Relaxed structures: Re(0001) on TiN(001) (rock salt structure)

The metal film is strained to fit the substrate, and the learned potential PET-MAD placed it. DFT then relaxed the substrate's upper half and the film's two nearest planes, with the rest of the film rigid.

The substrate's slab alone (40 N and 40 Ti atoms), relaxed in r2SCAN+rVV10:
80
Lattice="2.9876 8.9629 0 -8.9629 2.9876 0 0 0 27.0132" pbc="T T F"
N 0 0 5.5
N -5.976 2.987 5.5
N -2.988 2.987 5.5
N 0 2.987 5.5
N -5.976 5.975 5.5
N -2.988 5.975 5.5
N 0 5.975 5.5
N -5.976 8.963 5.5
N -2.988 8.963 5.5
N 0 8.963 5.5
Ti -4.482 1.493 5.66
Ti -1.494 1.493 5.66
Ti -7.469 4.481 5.66
Ti -4.482 4.481 5.66
Ti -1.494 4.481 5.66
Ti 1.494 4.481 5.66
Ti -4.482 7.469 5.66
Ti -1.494 7.469 5.66
Ti 1.493 7.469 5.66
Ti -4.482 10.456 5.66
Ti 0 0 7.657
N -4.481 1.494 7.657
N -1.494 1.494 7.657
Ti -5.975 2.988 7.657
Ti -2.988 2.988 7.657
Ti 0 2.988 7.657
N -7.469 4.481 7.657
N -4.481 4.481 7.657
N -1.494 4.481 7.657
N 1.494 4.481 7.657
Ti -5.975 5.975 7.657
Ti -2.988 5.975 7.657
Ti 0 5.975 7.657
N -4.482 7.469 7.657
N -1.494 7.469 7.657
N 1.494 7.469 7.657
Ti -5.975 8.963 7.657
Ti -2.988 8.963 7.657
Ti 0 8.963 7.657
N -4.481 10.457 7.657
Ti -4.481 1.494 9.746
Ti -1.493 1.494 9.746
Ti -7.469 4.481 9.746
Ti -4.481 4.481 9.746
Ti -1.493 4.481 9.746
Ti 1.494 4.481 9.746
Ti -4.481 7.469 9.746
Ti -1.493 7.469 9.746
Ti 1.494 7.469 9.746
Ti -4.481 10.457 9.746
N 0 0 9.786
N -5.975 2.988 9.786
N -2.987 2.988 9.786
N 0 2.988 9.786
N -5.975 5.975 9.786
N -2.987 5.975 9.786
N 0 5.975 9.786
N -5.975 8.963 9.786
N -2.987 8.963 9.786
N 0 8.963 9.786
Ti 0.001 0 11.768
Ti -5.975 2.988 11.768
Ti -2.987 2.988 11.768
Ti 0.001 2.988 11.768
Ti -5.975 5.976 11.768
Ti -2.987 5.976 11.768
Ti 0.001 5.976 11.768
Ti -5.975 8.963 11.768
Ti -2.987 8.963 11.768
Ti 0.001 8.963 11.768
N -4.481 1.494 11.925
N -1.493 1.494 11.925
N -7.468 4.482 11.925
N -4.481 4.482 11.925
N -1.493 4.482 11.925
N 1.494 4.482 11.925
N -4.481 7.469 11.925
N -1.493 7.469 11.925
N 1.494 7.469 11.925
N -4.481 10.457 11.925

The strained film alone (60 Re atoms), relaxed in r2SCAN+rVV10:
60
Lattice="2.9876 8.9629 0 -8.9629 2.9876 0 0 0 27.0132" pbc="T T F"
Re -1.116 0.773 14.062
Re 0.278 2.964 14.062
Re -2.311 3.163 14.062
Re -4.9 3.362 14.062
Re -7.489 3.561 14.062
Re 1.673 5.155 14.062
Re -0.917 5.354 14.062
Re -3.506 5.553 14.062
Re -6.095 5.752 14.062
Re 0.478 7.545 14.062
Re -2.112 7.744 14.062
Re -4.701 7.943 14.062
Re -0.717 9.935 14.062
Re -3.307 10.134 14.062
Re -5.896 10.333 14.062
Re 0.241 1.451 16.239
Re -2.348 1.65 16.239
Re -4.937 1.849 16.239
Re -0.954 3.841 16.239
Re -3.543 4.04 16.239
Re -6.132 4.24 16.239
Re 0.44 6.032 16.239
Re -2.149 6.231 16.239
Re -4.738 6.431 16.239
Re -7.327 6.63 16.239
Re 1.835 8.223 16.239
Re -0.755 8.422 16.239
Re -3.344 8.621 16.239
Re -5.933 8.821 16.239
Re -4.539 11.011 16.239
Re -1.098 0.781 18.617
Re 0.296 2.972 18.617
Re -2.293 3.171 18.617
Re -4.882 3.37 18.617
Re -7.472 3.569 18.617
Re 1.69 5.163 18.617
Re -0.899 5.362 18.617
Re -3.488 5.561 18.617
Re -6.077 5.76 18.617
Re 0.495 7.553 18.617
Re -2.094 7.752 18.617
Re -4.683 7.951 18.617
Re -0.7 9.943 18.617
Re -3.289 10.142 18.617
Re -5.878 10.341 18.617
Re 0.23 1.445 20.842
Re -2.36 1.644 20.842
Re -4.949 1.843 20.842
Re -0.965 3.835 20.842
Re -3.555 4.034 20.842
Re -6.144 4.233 20.842
Re 0.429 6.026 20.842
Re -2.16 6.225 20.842
Re -4.75 6.424 20.842
Re -7.339 6.623 20.842
Re 1.823 8.217 20.842
Re -0.766 8.416 20.842
Re -3.355 8.615 20.842
Re -5.945 8.814 20.842
Re -4.55 11.005 20.842
